Relaxed structures from a DFT study of these cases:
- Ti on Zn's site with added H near the interface of amorphous HfO2 on amorphous InGaZn4O7
- Ti on Zn's site near the interface of amorphous HfO2 on amorphous InGaZn4O7

They can include metastable forms and reference structures, such as a clean host or a free molecule. Learned potentials proposed many of the starting structures, and made any amorphous part.

A periodic cell (Ga11HHf40In11O157TiZn43, net moment 1 μB), relaxed in r2SCAN:
264
Lattice="11 0 0 0 11 0 0 0 26.5684" pbc="T T T"
O 4.387 8.601 0.116
O 2.946 6.456 0.644
O 10.94 7.106 0.554
In 1.459 2.52 0.844
O 6.756 8.96 0.916
O 9.698 9.483 0.88
Zn 0.116 10.794 1.041
Zn 7.318 7.099 1.108
O 6.152 5.541 1.306
O 1.864 9.974 1.334
Zn 5.875 1.784 1.448
Zn 2.848 8.36 1.426
O 1.275 4.48 1.469
O 5.152 10.967 1.513
In 7.97 10.5 1.596
O 10.836 1.571 2.008
Zn 4.405 5.997 1.972
Zn 3.3 0.05 2.129
Zn 10.144 7.913 2.179
O 7.777 1.442 2.292
O 2.6 1.845 2.471
Zn 5.509 9.132 2.503
O 5.363 3.24 2.576
O 8.877 4.131 2.639
Ga 9.275 2.368 2.748
Zn 6.898 4.352 2.682
O 8.395 7.254 2.775
O 4.199 7.798 2.852
Zn 1.44 5.176 3.218
O 3.423 5.413 3.602
O 0.077 6.508 3.643
O 7.006 9.955 3.575
Zn 0.956 1.835 3.713
In 3.703 3.206 3.743
O 10.225 9.173 3.901
O 3.94 10.572 3.995
In 9.016 5.699 4.105
Zn 5.739 0.215 4.399
O 1.681 3.523 4.429
Zn 8.161 8.672 4.428
O 9.929 1.889 4.488
O 2.149 8.355 4.54
O 7.068 4.87 4.6
Ga 3.576 7.044 4.59
Zn 10.092 10.954 4.664
Ga 0.368 7.953 4.764
O 4.99 2.051 5.035
O 1.231 0.295 5.093
Ga 2.694 10.023 5.164
Zn 6.334 3.358 5.463
O 8.231 7.191 5.655
O 5.01 7.403 5.684
Zn 1.021 4.676 5.905
O 10.022 4.957 5.858
Zn 6.479 6.153 6.042
Zn 9.53 3.058 6.087
O 8.835 10.43 6.05
O 2.345 6.094 6.231
O 5.949 10.832 6.405
O 0.053 7.949 6.576
Ga 1.143 1.331 6.651
O 7.738 2.422 6.721
Zn 4.624 1.307 6.773
Zn 5.279 8.968 6.795
Ga 7.633 0.511 6.924
O 0.415 2.98 6.923
O 5.359 4.54 6.855
O 3.216 9.467 6.891
In 9.434 6.551 7.299
Zn 10.107 9.584 7.261
O 2.807 1.12 7.439
Zn 3.692 5.29 7.432
Zn 1.971 7.643 7.545
O 0.088 0.264 7.739
O 7.647 5.524 8.003
In 6.607 3.663 8.39
O 6.204 8.323 8.415
O 5.217 2.071 8.477
Ga 2.646 10.438 8.49
O 9.241 8.413 8.645
O 7.695 0.268 8.744
Zn 0.635 3.895 8.692
O 10.734 5.634 8.745
O 2.594 4.097 8.849
O 3.465 6.81 8.809
O 1.442 9.047 8.89
Zn 3.306 2.324 9.204
Ga 0.256 0.933 9.461
O 4.252 10.35 9.528
Zn 5.781 0.604 9.567
In 6.696 6.468 9.599
Zn 4.492 8.351 9.594
O 10.706 2.611 9.834
In 7.551 9.345 9.817
O 2.038 0.71 9.908
O 5.356 4.88 10.058
In 10.717 8.913 10.079
Zn 8.285 1.352 10.432
O 7.388 3.116 10.409
In 3.314 5.418 10.406
O 10.131 10.894 10.425
Ga 10.266 5.88 10.469
H 3.258 8.495 10.792
O 8.436 6.127 10.882
O 6.029 7.964 10.928
O 4.061 2.129 11.047
O 0.552 7.197 11.038
O 6.889 0.016 11.105
Zn 5.602 3.335 11.363
O 8.918 8.858 11.45
In 3.45 10.991 11.515
Zn 8.401 4.268 11.648
O 10.43 4.572 11.747
Zn 10.772 2.628 11.79
Ti 2.017 7.965 11.956
O 2.255 4.613 12.072
O 1.719 9.726 12.141
Zn 9.423 10.611 12.246
O 9.094 1.6 12.31
O 3.682 6.835 12.297
Zn 2.731 2.671 12.409
Zn 8.301 7.377 12.541
Ga 5.165 7.949 12.642
O 4.77 9.765 12.652
O 1.007 1.852 13.031
Zn 6.444 10.79 12.977
Zn 0.572 5.434 13.118
O 5.173 4.004 13.168
O 3.705 0.964 13.468
O 6.571 7.029 13.462
O 8.209 4.117 13.581
Zn 3.531 5.155 13.587
O 1.467 7.275 13.62
O 6.566 1.622 13.813
O 9.625 6.666 13.839
Zn 1.048 10.958 13.818
Ga 8.299 2.281 13.883
O 10.249 9.999 13.867
Zn 6.497 5.082 14.001
Zn 10.751 8.158 14.343
O 7.243 9.587 14.298
O 2.975 3.249 14.395
Zn 4.099 10.299 14.621
Hf 4.825 2.261 14.676
O 10.969 4.327 14.674
O 4.556 8.251 14.755
Hf 1.176 2.76 15.03
O 2.187 9.786 14.965
O 9.343 1.525 15.2
Hf 9.291 5.296 15.364
O 3.089 5.799 15.411
Hf 2.604 7.761 15.44
Hf 8.803 10.316 15.407
O 7.29 5.905 15.636
Hf 6.552 7.857 15.555
O 1.009 0.943 15.697
O 4.801 0.708 16.027
O 5.134 3.801 16.02
O 0.659 7.747 16.081
O 8.528 8.33 16.13
O 8.24 3.765 16.231
O 7.593 0.432 16.582
O 10.382 9.926 16.567
O 1.878 3.381 16.843
Hf 1.39 10.346 16.947
O 5.365 6.558 17.01
O 5.919 9.098 17.045
Hf 3.428 4.702 17.11
Hf 8.776 2.074 17.229
O 9.81 6.006 17.163
O 2.912 8.777 17.201
Hf 6.624 4.699 17.387
Hf 10.195 8.003 17.491
Hf 5.871 0.078 17.685
O 2.033 0.755 18.149
O 10.258 3.495 18.084
Hf 4.494 7.923 18.207
O 10.193 0.983 18.274
O 7.259 2.842 18.319
O 2.997 6.25 18.345
Hf 0.931 2.335 18.544
O 4.899 4.263 18.497
O 0.436 9.367 18.633
O 7.673 5.804 18.75
O 8.815 8.655 18.92
O 7.487 0.266 19.041
O 4.716 9.896 18.963
O 5.107 1.498 19.221
Hf 9.56 5.113 19.203
O 2.307 3.811 19.271
O 0.28 6.83 19.296
Hf 9.355 10.608 19.59
O 5.644 7.428 19.838
Hf 4.19 3.233 20.093
Hf 1.831 5.67 20.118
Hf 7.202 1.987 20.33
Hf 7.676 7.704 20.299
O 8.645 3.637 20.38
Hf 1.088 8.783 20.408
O 0.621 1.995 20.525
O 2.4 10.318 20.608
Hf 4.359 10.975 20.569
O 10.94 4.674 20.746
O 2.745 7.567 20.657
O 8.985 1.131 20.843
O 8.976 6.402 20.942
O 5.898 3.421 21.112
O 10.875 10.341 21.055
O 3.34 1.675 21.196
O 3.581 5.003 21.212
O 8.351 9.515 21.285
O 6.161 0.522 21.445
Hf 10.006 2.748 21.582
Hf 4.696 7.36 21.683
Hf 1.583 0.735 21.87
O 4.72 9.434 21.885
O 10.96 7.966 22.061
O 6.717 7.976 22.162
O 1.403 5.914 22.322
Hf 10.203 5.901 22.497
O 5.756 5.875 22.648
O 7.858 2.533 22.664
Hf 6.598 10.031 22.721
O 1.717 3.199 22.926
Hf 9.909 9.859 22.872
O 10.825 1.145 22.952
Hf 6.539 4.057 22.985
O 1.585 9.713 23.036
Hf 2.931 4.631 23.146
O 10.3 3.942 23.214
O 3.582 7.302 23.375
O 8.277 5.476 23.451
Hf 1.549 7.691 23.466
O 4.618 3.465 23.627
O 8.292 10.879 23.554
O 2.355 0.965 23.81
O 8.852 8.248 23.776
Hf 7.108 7.07 24.1
O 5.729 0.583 24.228
Hf 0.528 2.452 24.499
O 10.957 6.713 24.479
O 6.073 8.886 24.502
Hf 7.752 1.488 24.662
O 2.448 5.665 24.839
O 10.754 9.691 24.78
Hf 4.06 1.867 24.858
Zn 9.133 4.129 24.912
O 7.177 3.561 24.977
O 9.537 2.087 25.114
Hf 1.833 10.41 25.058
O 5.599 6.096 25.248
O 2.125 8.38 25.294
Hf 3.91 7.136 25.474
O 2.396 2.917 25.572
O 10.982 4.096 25.741
Hf 9.842 8.094 25.657
O 3.67 0.017 25.767
O 8.177 7.001 25.915
O 0.804 0.896 26.05
Hf 5.561 10.169 26.065
O 7.295 0.36 26.309
Zn 5.901 4.383 26.273
O 5.107 2.584 26.379
Hf 1.086 5.643 26.4

A periodic cell (Ga11HHf40In11O157TiZn43, charge +2, net moment 1 μB), relaxed in r2SCAN:
264
Lattice="11 0 0 0 11 0 0 0 26.5684" pbc="T T T"
O 4.398 8.605 0.127
O 10.962 7.099 0.545
O 2.956 6.464 0.639
In 1.504 2.489 0.844
O 6.798 8.963 0.886
O 9.735 9.478 0.865
Zn 0.181 10.764 1.038
Zn 7.336 7.091 1.079
O 6.183 5.53 1.294
Zn 5.907 1.774 1.42
Zn 2.843 8.352 1.386
O 1.319 4.454 1.471
O 5.162 10.959 1.537
O 1.844 9.927 1.586
In 8.011 10.51 1.551
Zn 4.42 5.969 1.905
O 10.873 1.555 1.996
Zn 3.331 0.014 2.199
Zn 10.179 7.906 2.157
O 7.805 1.429 2.285
O 2.635 1.817 2.481
Zn 5.561 9.139 2.454
O 5.41 3.217 2.584
O 8.9 4.115 2.637
Ga 9.31 2.353 2.715
Zn 6.928 4.349 2.666
O 8.431 7.223 2.754
O 4.273 7.791 2.807
Zn 1.484 5.151 3.221
O 3.469 5.401 3.574
O 7.058 9.943 3.57
Zn 0.982 1.797 3.704
In 3.737 3.183 3.722
O 0.109 6.469 3.665
O 10.244 9.137 3.922
In 9.052 5.665 4.094
O 3.986 10.518 4.072
Zn 8.169 8.581 4.322
Zn 5.789 0.201 4.384
O 1.716 3.477 4.427
O 9.948 1.865 4.459
Ga 3.717 7.056 4.464
O 7.086 4.882 4.601
Zn 10.089 10.931 4.628
O 2.213 8.262 4.652
Ga 0.393 7.923 4.761
O 5.033 2.022 5.022
O 1.244 0.249 5.103
Ga 2.7 9.988 5.193
Zn 6.365 3.343 5.412
O 8.294 7.186 5.646
O 5.019 7.375 5.719
Zn 0.968 4.563 5.881
O 10.014 4.896 5.871
Zn 9.514 2.992 6.055
Zn 6.522 6.132 6.075
O 2.344 5.877 6.249
O 8.974 10.55 6.16
O 5.99 10.815 6.415
O 0.16 7.927 6.609
Ga 1.191 1.255 6.667
O 7.727 2.422 6.733
Zn 5.374 8.965 6.739
Zn 4.679 1.316 6.769
O 5.37 4.478 6.848
O 0.37 2.848 6.944
Ga 7.656 0.519 6.963
O 3.103 9.417 6.973
Zn 2.152 7.568 7.195
Zn 3.625 4.978 7.33
In 9.467 6.522 7.292
Zn 10.156 9.541 7.271
O 2.874 1.135 7.437
O 0.441 0.012 7.871
O 7.632 5.537 7.967
In 6.631 3.649 8.374
O 6.255 8.319 8.372
O 5.223 2.059 8.509
Ga 2.609 10.485 8.52
O 9.257 8.399 8.646
Zn 0.592 3.845 8.67
O 10.718 5.587 8.748
O 7.698 0.291 8.782
O 2.568 4.114 8.855
O 3.219 7.08 8.928
Zn 3.322 2.348 9.222
H 2.111 8.169 9.32
O 1.581 9.024 9.343
Ga 0.285 0.906 9.519
Zn 4.583 8.361 9.523
Zn 5.736 0.587 9.605
In 6.734 6.472 9.604
O 4.199 10.287 9.611
O 10.649 2.566 9.81
In 7.529 9.377 9.829
O 2.078 0.775 9.942
O 5.288 4.972 10.025
In 10.598 8.87 10.173
O 7.341 3.184 10.413
In 3.257 5.511 10.367
Zn 8.222 1.41 10.455
Ga 10.254 5.837 10.466
O 10.168 10.869 10.476
O 8.439 6.133 10.89
O 6.042 8.015 10.894
O 6.866 0.057 11.121
O 4.031 2.217 11.085
O 0.458 7.18 11.105
Zn 5.552 3.442 11.357
O 8.847 8.886 11.485
In 3.446 0.088 11.57
Zn 8.384 4.28 11.675
O 10.433 4.536 11.741
Zn 10.719 2.597 11.784
O 3.578 7.332 11.803
O 2.32 4.795 12.141
Ti 1.891 7.985 12.072
O 1.783 9.763 12.175
O 9.037 1.621 12.322
Zn 9.369 10.647 12.276
Zn 2.675 2.763 12.404
Zn 8.289 7.375 12.568
Ga 5.167 8.054 12.635
O 4.796 9.855 12.647
O 0.992 1.867 12.999
Zn 6.452 10.857 13.008
O 5.129 4.058 13.179
Zn 0.469 5.464 13.152
O 6.531 7.04 13.421
O 3.664 0.978 13.509
O 8.184 4.143 13.586
O 1.454 7.286 13.667
O 6.542 1.67 13.847
Zn 3.484 5.038 13.754
O 9.645 6.654 13.829
Zn 1.051 10.947 13.829
Ga 8.279 2.317 13.931
O 10.24 10.002 13.86
Zn 6.474 5.1 14.006
O 7.239 9.599 14.282
O 2.911 3.221 14.401
Zn 10.678 8.175 14.444
Zn 4.067 10.3 14.624
Hf 4.789 2.255 14.709
O 10.915 4.324 14.68
O 4.509 8.212 14.654
Hf 1.097 2.736 15.028
O 2.174 9.761 15
O 9.365 1.551 15.207
Hf 9.26 5.303 15.401
Hf 8.793 10.323 15.408
O 3.039 5.799 15.451
Hf 2.59 7.771 15.533
Hf 6.529 7.869 15.544
O 7.265 5.917 15.624
O 0.993 0.911 15.67
O 4.768 0.712 16.038
O 5.063 3.814 16.03
O 0.643 7.711 16.11
O 8.522 8.318 16.094
O 8.204 3.76 16.219
O 7.567 0.455 16.539
O 10.373 9.899 16.554
O 1.806 3.375 16.819
O 5.355 6.608 16.989
O 5.878 9.128 16.994
Hf 1.37 10.373 16.978
Hf 3.364 4.681 17.163
O 9.784 6.011 17.193
Hf 8.745 2.075 17.255
O 2.901 8.817 17.25
Hf 6.59 4.714 17.391
Hf 10.186 8.006 17.531
Hf 5.866 0.101 17.682
O 2.03 0.797 18.139
O 10.213 3.497 18.092
O 10.207 0.983 18.242
Hf 4.501 7.939 18.226
O 7.24 2.888 18.329
O 2.981 6.288 18.325
Hf 0.905 2.36 18.541
O 4.879 4.293 18.502
O 7.639 5.81 18.747
O 0.389 9.414 18.656
O 8.771 8.682 18.895
O 7.524 0.333 18.99
O 4.768 9.902 18.976
O 5.108 1.511 19.212
O 2.313 3.855 19.206
Hf 9.516 5.111 19.217
O 0.289 6.89 19.299
Hf 9.371 10.619 19.581
O 5.641 7.431 19.842
Hf 4.184 3.25 20.1
Hf 1.821 5.698 20.117
Hf 7.2 2.002 20.336
Hf 7.666 7.728 20.304
O 8.629 3.654 20.402
Hf 1.09 8.799 20.418
O 0.62 2.026 20.521
O 2.752 7.581 20.648
O 2.401 10.343 20.565
Hf 4.358 10.993 20.563
O 10.934 4.697 20.733
O 8.993 1.146 20.831
O 8.973 6.424 20.927
O 5.891 3.435 21.108
O 10.878 10.364 21.058
O 3.333 1.697 21.178
O 3.558 4.999 21.202
O 8.354 9.531 21.268
O 6.166 0.53 21.432
Hf 10.004 2.757 21.591
Hf 4.691 7.387 21.688
Hf 1.582 0.749 21.845
O 4.705 9.457 21.89
O 10.951 7.982 22.061
O 6.711 8.001 22.163
O 1.397 5.931 22.315
Hf 10.195 5.913 22.489
O 5.746 5.893 22.644
O 7.846 2.533 22.66
Hf 6.578 10.05 22.73
O 1.705 3.221 22.935
Hf 9.89 9.871 22.857
O 10.833 1.155 22.952
Hf 6.537 4.076 22.975
O 1.625 9.71 22.982
Hf 2.928 4.647 23.144
O 10.29 3.955 23.216
O 8.267 5.489 23.428
O 3.569 7.301 23.369
Hf 1.536 7.699 23.467
O 4.616 3.479 23.627
O 8.281 10.886 23.555
O 2.392 0.979 23.765
O 8.841 8.261 23.775
Hf 7.107 7.079 24.094
O 5.718 0.582 24.221
Hf 0.523 2.466 24.502
O 10.952 6.712 24.471
O 6.045 8.885 24.504
Hf 7.754 1.507 24.652
O 10.783 9.671 24.735
Hf 4.066 1.876 24.849
O 2.448 5.679 24.843
Zn 9.13 4.147 24.915
O 7.183 3.575 24.965
Hf 1.846 10.426 24.975
O 9.538 2.087 25.115
O 5.602 6.105 25.25
O 2.143 8.414 25.288
Hf 3.918 7.153 25.457
O 2.392 2.917 25.566
Hf 9.855 8.089 25.639
O 10.972 4.099 25.745
O 3.655 0.021 25.774
O 8.198 6.983 25.898
O 0.832 0.866 26.041
Hf 5.552 10.179 26.057
O 7.271 0.39 26.308
Zn 5.907 4.384 26.255
O 5.109 2.589 26.377
Hf 1.096 5.62 26.405

A periodic cell (Ga11HHf40In11O157TiZn43, charge +1), relaxed in r2SCAN:
264
Lattice="11 0 0 0 11 0 0 0 26.5684" pbc="T T T"
O 4.393 8.622 0.095
O 2.947 6.48 0.635
O 10.949 7.12 0.553
In 1.485 2.527 0.847
O 6.779 8.988 0.884
O 9.71 9.504 0.875
Zn 0.143 10.8 1.045
Zn 7.316 7.119 1.096
O 6.163 5.555 1.312
Zn 5.88 1.812 1.439
Zn 2.837 8.387 1.358
O 1.313 4.491 1.481
O 1.849 9.979 1.485
O 5.154 10.995 1.518
In 7.989 10.535 1.567
Zn 4.396 5.991 1.925
O 10.856 1.59 2.013
Zn 3.312 0.069 2.161
Zn 10.14 7.928 2.157
O 7.786 1.462 2.304
O 2.613 1.87 2.499
Zn 5.542 9.182 2.453
O 5.373 3.267 2.589
O 8.892 4.146 2.647
Ga 9.294 2.384 2.74
Zn 6.914 4.374 2.687
O 8.402 7.255 2.774
O 4.251 7.832 2.778
Zn 1.459 5.188 3.236
O 3.438 5.469 3.623
O 0.086 6.505 3.644
O 7.039 9.968 3.561
Zn 0.97 1.868 3.727
In 3.72 3.235 3.757
O 10.242 9.191 3.875
O 3.977 10.545 4.01
In 9.033 5.701 4.116
Zn 5.771 0.23 4.377
Zn 8.165 8.646 4.383
O 9.953 1.903 4.485
O 1.711 3.552 4.471
Ga 3.71 7.152 4.458
O 7.088 4.862 4.616
O 2.191 8.325 4.6
Zn 10.108 10.964 4.641
Ga 0.379 7.968 4.722
O 5.001 2.042 5.022
O 1.255 0.301 5.099
Ga 2.715 10.034 5.171
Zn 6.358 3.335 5.458
O 8.25 7.196 5.649
O 5.055 7.393 5.669
O 10.015 4.945 5.879
Zn 1.002 4.649 5.974
Zn 9.53 3.047 6.094
Zn 6.508 6.111 6.087
O 8.884 10.486 6.063
O 5.987 10.851 6.381
O 2.254 6.04 6.47
O 0.019 7.971 6.522
Ga 1.167 1.309 6.674
O 7.747 2.423 6.74
Zn 5.366 8.981 6.731
Zn 4.639 1.304 6.763
Ga 7.654 0.517 6.945
O 5.361 4.438 6.854
O 3.251 9.477 6.888
O 0.393 2.929 6.96
In 9.41 6.549 7.317
Zn 10.085 9.58 7.27
Zn 3.75 5.294 7.417
Zn 1.865 7.677 7.411
O 2.836 1.118 7.451
O 0.235 0.144 7.786
O 7.567 5.538 7.964
O 6.385 8.434 8.318
In 6.595 3.62 8.43
O 5.242 1.989 8.495
Ga 2.631 10.408 8.487
Zn 0.65 3.896 8.734
O 9.348 8.39 8.671
O 7.772 0.253 8.752
O 10.663 5.589 8.758
O 4.234 6.678 8.822
O 2.611 4.069 8.859
O 1.581 8.883 8.908
Zn 3.335 2.304 9.216
Zn 4.635 8.442 9.407
Ga 0.285 0.902 9.485
In 6.475 6.437 9.517
Zn 5.796 0.539 9.595
O 4.221 10.279 9.573
O 10.722 2.568 9.836
In 7.636 9.309 9.81
O 2.061 0.66 9.914
O 5.385 4.697 10.149
In 10.831 8.874 10.118
H 2.14 6.75 10.288
Zn 8.313 1.31 10.433
O 7.407 3.037 10.392
In 3.374 5.39 10.381
Ga 10.126 5.864 10.462
O 10.227 10.826 10.473
O 8.291 6.083 10.833
O 6.02 8.006 10.86
O 4.049 2.069 11.068
O 6.907 10.994 11.094
O 0.174 7.183 11.267
Zn 5.62 3.216 11.431
O 8.879 8.859 11.463
Zn 8.319 4.25 11.632
In 3.432 10.976 11.554
O 10.352 4.514 11.709
Zn 10.738 2.596 11.803
O 1.973 9.373 11.798
Ti 1.994 7.613 11.895
O 2.279 4.615 12.121
O 3.745 6.917 12.233
O 9.085 1.546 12.319
Zn 9.396 10.566 12.261
Zn 2.719 2.665 12.429
Zn 8.29 7.338 12.49
Ga 5.215 8.002 12.607
O 4.811 9.798 12.638
O 0.991 1.83 13.045
Zn 6.476 10.794 12.975
Zn 0.469 5.373 13.085
O 5.16 3.974 13.195
O 6.566 7.036 13.442
O 3.673 0.955 13.489
O 8.172 4.091 13.561
Zn 3.519 5.104 13.619
O 1.42 7.147 13.6
O 6.547 1.619 13.796
O 9.573 6.635 13.829
Zn 0.951 0.036 13.945
Ga 8.287 2.262 13.886
O 10.265 9.969 13.871
Zn 6.477 5.09 13.985
Zn 10.731 8.106 14.309
O 7.255 9.591 14.307
O 2.966 3.228 14.426
Zn 4.09 10.293 14.614
Hf 4.816 2.253 14.699
O 10.925 4.291 14.662
O 4.562 8.28 14.748
O 2.141 9.788 14.884
Hf 1.169 2.78 15.069
O 9.336 1.503 15.195
Hf 9.254 5.279 15.348
O 3.108 5.816 15.399
Hf 2.597 7.773 15.372
Hf 8.814 10.293 15.436
Hf 6.554 7.866 15.547
O 7.259 5.9 15.623
O 0.994 0.969 15.759
O 4.791 0.691 16.032
O 5.117 3.79 16.038
O 0.661 7.732 16.048
O 8.531 8.32 16.137
O 8.203 3.744 16.21
O 7.599 0.412 16.602
O 10.402 9.914 16.601
O 1.867 3.415 16.86
O 5.345 6.548 17.009
Hf 1.407 10.323 16.964
Hf 3.426 4.737 17.12
O 9.782 5.987 17.128
O 2.936 8.786 17.123
O 5.929 9.087 17.059
Hf 8.768 2.074 17.228
Hf 6.612 4.704 17.384
Hf 10.229 7.963 17.497
Hf 5.858 0.07 17.689
O 10.241 3.485 18.075
O 2.018 0.744 18.172
Hf 4.482 7.925 18.191
O 10.172 0.973 18.293
O 7.255 2.846 18.32
O 2.98 6.276 18.358
Hf 0.916 2.331 18.547
O 4.89 4.286 18.503
O 0.554 9.266 18.615
O 7.671 5.824 18.74
O 8.855 8.655 18.93
O 4.678 9.907 18.955
O 7.448 0.264 19.063
O 5.1 1.515 19.223
Hf 9.561 5.122 19.19
O 0.205 6.722 19.225
O 2.286 3.822 19.283
Hf 9.305 10.623 19.603
O 5.625 7.433 19.828
Hf 4.176 3.258 20.096
Hf 1.794 5.675 20.121
Hf 7.182 2.01 20.33
Hf 7.667 7.697 20.275
O 8.627 3.647 20.386
O 0.592 2.018 20.526
Hf 1.113 8.849 20.452
Hf 4.36 0.002 20.569
O 2.399 10.367 20.631
O 2.709 7.572 20.678
O 10.912 4.675 20.773
O 8.954 1.145 20.86
O 8.953 6.403 20.944
O 10.849 10.369 21.039
O 5.885 3.441 21.119
O 3.337 1.706 21.192
O 3.558 5.009 21.224
O 8.324 9.526 21.285
O 6.147 0.547 21.463
Hf 9.975 2.766 21.594
Hf 4.687 7.363 21.677
Hf 1.576 0.798 21.872
O 4.724 9.44 21.864
O 6.714 7.967 22.147
O 10.948 7.965 22.051
O 1.385 5.91 22.331
Hf 10.18 5.909 22.494
O 7.848 2.553 22.679
O 5.732 5.888 22.665
Hf 6.605 10.022 22.693
O 1.684 3.175 22.91
Hf 9.908 9.875 22.869
O 10.816 1.149 22.972
Hf 6.517 4.072 22.99
O 1.544 9.717 23.005
Hf 2.896 4.615 23.145
O 10.281 3.95 23.239
O 3.573 7.342 23.372
O 8.259 5.485 23.453
Hf 1.535 7.689 23.462
O 4.596 3.475 23.632
O 8.282 10.886 23.555
O 2.391 0.965 23.789
O 8.848 8.258 23.772
Hf 7.104 7.084 24.096
O 5.709 0.613 24.252
Hf 0.49 2.475 24.515
O 10.95 6.724 24.485
O 6.072 8.909 24.487
Hf 7.745 1.504 24.647
O 2.438 5.688 24.83
O 10.745 9.71 24.777
Hf 4.055 1.878 24.867
Zn 9.107 4.152 24.929
O 7.156 3.572 24.985
Hf 1.821 10.43 25.009
O 9.521 2.101 25.141
O 5.598 6.119 25.26
O 2.117 8.412 25.29
Hf 3.91 7.158 25.449
O 2.366 2.943 25.553
Hf 9.842 8.104 25.647
O 3.644 0.031 25.788
O 10.956 4.117 25.765
O 8.181 7.007 25.911
Hf 5.554 10.198 26.044
O 0.815 0.898 26.055
O 7.274 0.405 26.315
Zn 5.892 4.401 26.273
O 5.065 2.622 26.405
Hf 1.084 5.647 26.401
